Relaxed structures from a DFT study of the etch step (*Ge)2(*SiCl)SiCl + HCl(g) → (*Ge)(*SiCl)SiCl2 + *GeH (HCl breaking the Si-Ge back bond; Ge in place of two of the site's Si neighbours) on Si(100)-(2×1), with one Cl on each dimer atom

They can include metastable forms, forms that only their symmetry keeps from distorting, and reference structures, such as a clean host or a free molecule. Many lattices were held, and may come from another functional. Learned potentials proposed many of the starting structures, and made any amorphous part.

A slab (9 Cl, 2 Ge, 17 H and 54 Si atoms), relaxed in r2SCAN+rVV10 with the first 32 atoms held:
82
Lattice="10.8715 0 0 0 10.8715 0 0 0 27.5" pbc="T T F"
H 0.805 0.805 6.004
H 6.24 0.804 6
H 1.913 1.913 6.004
H 7.35 1.914 6
H 3.523 3.523 6.004
H 8.958 3.522 6
H 4.63 4.63 6.004
H 10.068 4.632 6
H 0.804 6.24 6
H 6.241 6.241 6.004
H 1.914 7.35 6
H 7.348 7.348 6.004
H 3.522 8.958 6
H 8.959 8.959 6.004
H 4.632 10.068 6
H 10.066 10.066 6.004
Si 0 0 6.927
Si 5.436 0 6.927
Si 2.718 2.718 6.927
Si 8.154 2.718 6.927
Si 0 5.436 6.927
Si 5.436 5.436 6.927
Si 2.718 8.154 6.927
Si 8.154 8.154 6.927
Si 4.077 1.359 8.286
Si 9.513 1.359 8.286
Si 1.359 4.077 8.286
Si 6.795 4.077 8.286
Si 4.077 6.795 8.286
Si 9.513 6.795 8.286
Si 1.359 9.513 8.286
Si 6.795 9.513 8.286
Si 8.139 0.016 9.642
Si 5.454 2.7 9.639
Si 10.858 2.732 9.641
Si 8.169 5.419 9.637
Si 2.697 5.466 9.643
Si 0.027 8.134 9.639
Si 5.403 8.177 9.641
Si 2.738 10.844 9.642
Si 1.361 1.344 10.928
Si 4.077 4.088 10.92
Si 6.778 6.795 10.917
Si 9.531 9.515 10.925
Si 6.786 1.348 11.06
Si 9.524 4.087 11.052
Si 1.378 6.82 11.08
Si 4.053 9.493 11.086
Si 2.728 2.712 12.222
Si 8.149 8.155 12.215
Si 5.425 5.445 12.255
Si 0.026 10.848 12.277
Si 8.162 2.718 12.417
Si 0.004 5.468 12.436
Si 2.695 8.171 12.54
Si 5.416 10.854 12.45
Si 9.563 1.306 13.673
Si 4.005 1.408 13.694
Ge 1.418 4.032 13.736
Si 6.75 4.125 13.662
Si 9.457 6.875 13.684
Si 6.855 9.45 13.689
Si 1.29 9.584 13.849
Ge 4.132 6.726 13.859
Si 0.44 2.22 14.924
Si 5.011 3.152 14.893
Si 7.714 5.876 14.886
Si 6.072 7.626 14.942
Si 10.266 8.688 14.949
Si 8.61 10.423 14.885
Si 2.201 0.587 14.972
Si 3.278 4.804 15.025
Cl 2.549 8.113 16.648
Cl 8.112 0.091 16.805
Cl 5.624 2.636 16.785
Cl 10.754 2.698 16.843
Cl 8.201 5.309 16.8
H 3.83 8.228 16.837
Cl 10.351 8.181 16.945
Cl 2.741 0.486 16.955
Cl 2.832 4.877 17.027
Cl 5.906 8.112 16.969

A slab (9 Cl, 2 Ge, 17 H and 54 Si atoms), relaxed in r2SCAN+rVV10 with the first 32 atoms held:
82
Lattice="10.8715 0 0 0 10.8715 0 0 0 27.5" pbc="T T F"
H 0.805 0.805 6.004
H 6.24 0.804 6
H 1.913 1.913 6.004
H 7.35 1.914 6
H 3.523 3.523 6.004
H 8.958 3.522 6
H 4.63 4.63 6.004
H 10.068 4.632 6
H 0.804 6.24 6
H 6.241 6.241 6.004
H 1.914 7.35 6
H 7.348 7.348 6.004
H 3.522 8.958 6
H 8.959 8.959 6.004
H 4.632 10.068 6
H 10.066 10.066 6.004
Si 0 0 6.927
Si 5.436 0 6.927
Si 2.718 2.718 6.927
Si 8.154 2.718 6.927
Si 0 5.436 6.927
Si 5.436 5.436 6.927
Si 2.718 8.154 6.927
Si 8.154 8.154 6.927
Si 4.077 1.359 8.286
Si 9.513 1.359 8.286
Si 1.359 4.077 8.286
Si 6.795 4.077 8.286
Si 4.077 6.795 8.286
Si 9.513 6.795 8.286
Si 1.359 9.513 8.286
Si 6.795 9.513 8.286
Si 8.131 0.023 9.642
Si 5.459 2.694 9.641
Si 10.851 2.741 9.642
Si 8.175 5.415 9.639
Si 2.698 5.456 9.641
Si 0.018 8.135 9.638
Si 5.414 8.175 9.641
Si 2.739 10.85 9.64
Si 1.361 1.36 10.919
Si 4.08 4.074 10.92
Si 6.794 6.793 10.919
Si 9.51 9.514 10.92
Si 6.796 1.359 11.078
Si 9.509 4.076 11.072
Si 1.356 6.797 11.065
Si 4.078 9.515 11.072
Si 10.867 0.006 12.239
Si 2.728 2.71 12.236
Si 5.447 5.424 12.237
Si 8.147 8.158 12.239
Si 8.156 2.718 12.476
Si 10.856 5.454 12.455
Si 2.701 8.166 12.454
Si 5.437 10.867 12.474
Si 9.573 1.288 13.725
Si 4.014 1.421 13.718
Si 6.734 4.141 13.724
Si 9.442 6.865 13.713
Si 6.864 9.451 13.727
Si 1.288 9.579 13.712
Ge 1.407 4.017 13.753
Ge 4.138 6.741 13.752
Si 2.218 0.491 14.928
Si 4.95 3.203 14.943
Si 7.663 5.935 14.939
Si 10.366 8.658 14.923
Si 8.657 10.368 14.936
Si 0.489 2.176 14.963
Si 3.242 4.909 14.992
Si 5.976 7.664 14.966
Cl 0.016 2.651 16.904
Cl 5.472 2.676 16.86
Cl 2.776 5.391 16.932
Cl 8.189 5.424 16.86
Cl 0.001 8.148 16.856
Cl 5.483 8.139 16.904
Cl 2.741 10.863 16.861
Cl 8.171 10.858 16.872
H 2.505 8.454 18.227
Cl 2.729 8.121 19.443

A slab (9 Cl, 2 Ge, 17 H and 54 Si atoms), relaxed in r2SCAN+rVV10 with the first 32 atoms held:
82
Lattice="10.8715 0 0 0 10.8715 0 0 0 27.5" pbc="T T F"
H 0.805 0.805 6.004
H 6.24 0.804 6
H 1.913 1.913 6.004
H 7.35 1.914 6
H 3.523 3.523 6.004
H 8.958 3.522 6
H 4.63 4.63 6.004
H 10.068 4.632 6
H 0.804 6.24 6
H 6.241 6.241 6.004
H 1.914 7.35 6
H 7.348 7.348 6.004
H 3.522 8.958 6
H 8.959 8.959 6.004
H 4.632 10.068 6
H 10.066 10.066 6.004
Si 0 0 6.927
Si 5.436 0 6.927
Si 2.718 2.718 6.927
Si 8.154 2.718 6.927
Si 0 5.436 6.927
Si 5.436 5.436 6.927
Si 2.718 8.154 6.927
Si 8.154 8.154 6.927
Si 4.077 1.359 8.286
Si 9.513 1.359 8.286
Si 1.359 4.077 8.286
Si 6.795 4.077 8.286
Si 4.077 6.795 8.286
Si 9.513 6.795 8.286
Si 1.359 9.513 8.286
Si 6.795 9.513 8.286
Si 8.131 0.023 9.642
Si 5.459 2.695 9.641
Si 10.851 2.74 9.642
Si 8.175 5.414 9.639
Si 2.698 5.456 9.641
Si 0.018 8.135 9.638
Si 5.414 8.175 9.641
Si 2.74 10.85 9.64
Si 1.361 1.359 10.919
Si 4.08 4.074 10.92
Si 6.795 6.793 10.919
Si 9.51 9.514 10.919
Si 6.796 1.359 11.079
Si 9.51 4.076 11.072
Si 1.357 6.798 11.065
Si 4.078 9.515 11.072
Si 10.868 0.005 12.239
Si 2.728 2.709 12.236
Si 5.447 5.425 12.237
Si 8.148 8.157 12.24
Si 8.157 2.718 12.476
Si 10.856 5.454 12.454
Si 2.702 8.168 12.454
Si 5.437 10.868 12.475
Si 9.574 1.287 13.725
Si 4.014 1.421 13.721
Si 6.734 4.141 13.723
Si 9.444 6.866 13.713
Si 6.866 9.452 13.727
Si 1.287 9.578 13.713
Ge 1.408 4.018 13.751
Ge 4.138 6.742 13.752
Si 2.217 0.492 14.927
Si 4.949 3.205 14.944
Si 7.666 5.933 14.937
Si 10.37 8.655 14.93
Si 8.661 10.366 14.936
Si 0.489 2.178 14.961
Si 3.242 4.911 14.991
Si 5.98 7.662 14.962
Cl 0.014 2.657 16.901
Cl 5.471 2.68 16.862
Cl 2.769 5.394 16.929
Cl 8.184 5.421 16.86
Cl 0.006 8.146 16.857
Cl 5.503 8.134 16.909
Cl 2.725 10.858 16.862
Cl 8.173 10.859 16.871
H 2.794 8.373 18.212
Cl 2.66 8.104 19.456

A slab (9 Cl, 2 Ge, 17 H and 54 Si atoms), relaxed in r2SCAN+rVV10 with the first 32 atoms held:
82
Lattice="10.8715 0 0 0 10.8715 0 0 0 27.5" pbc="T T F"
H 0.805 0.805 6.004
H 6.24 0.804 6
H 1.913 1.913 6.004
H 7.35 1.914 6
H 3.523 3.523 6.004
H 8.958 3.522 6
H 4.63 4.63 6.004
H 10.068 4.632 6
H 0.804 6.24 6
H 6.241 6.241 6.004
H 7.348 7.348 6.004
H 1.914 7.35 6
H 3.522 8.958 6
H 8.959 8.959 6.004
H 4.632 10.068 6
H 10.066 10.066 6.004
Si 0 0 6.927
Si 5.436 0 6.927
Si 2.718 2.718 6.927
Si 8.154 2.718 6.927
Si 0 5.436 6.927
Si 5.436 5.436 6.927
Si 2.718 8.154 6.927
Si 8.154 8.154 6.927
Si 4.077 1.359 8.286
Si 9.513 1.359 8.286
Si 1.359 4.077 8.286
Si 6.795 4.077 8.286
Si 4.077 6.795 8.286
Si 9.513 6.795 8.286
Si 1.359 9.513 8.286
Si 6.795 9.513 8.286
Si 2.727 0.01 9.635
Si 8.123 0.024 9.641
Si 5.445 2.697 9.648
Si 2.698 5.447 9.646
Si 8.203 5.401 9.642
Si 0.022 8.115 9.636
Si 5.416 8.179 9.63
Si 10.858 2.739 9.652
Si 4.058 4.063 10.948
Si 6.817 6.794 10.882
Si 9.504 9.498 10.893
Si 1.365 1.382 10.958
Si 4.085 9.556 11.028
Si 6.781 1.363 11.082
Si 9.542 4.068 11.11
Si 1.357 6.778 11.079
Si 5.467 5.436 12.187
Si 8.153 8.141 12.222
Si 10.843 10.86 12.209
Si 2.723 2.721 12.334
Si 2.696 8.23 12.373
Si 8.137 2.717 12.479
Si 0.035 5.421 12.54
Si 5.422 10.869 12.485
Ge 4.183 6.848 13.599
Si 9.51 1.218 13.688
Si 6.708 4.165 13.707
Si 9.43 6.838 13.706
Si 6.851 9.421 13.703
Si 1.267 9.572 13.672
Si 3.993 1.385 13.787
Ge 1.407 3.944 13.952
H 3.239 5.798 14.214
Si 7.639 5.938 14.943
Si 10.371 8.616 14.892
Si 8.646 10.294 14.927
Si 2.166 0.422 14.98
Si 0.356 2.066 14.995
Si 5.059 3.11 15.01
Si 5.96 7.665 14.966
Si 3.075 4.264 15.746
Cl 6.032 2.357 16.664
Cl 10.351 2.575 16.791
Cl 3.042 6.022 16.811
Cl 10.852 8.084 16.82
Cl 2.696 10.482 16.797
Cl 8.109 5.467 16.888
Cl 5.58 8.244 16.895
Cl 8.254 10.639 16.913
Cl 2.672 2.921 17.273
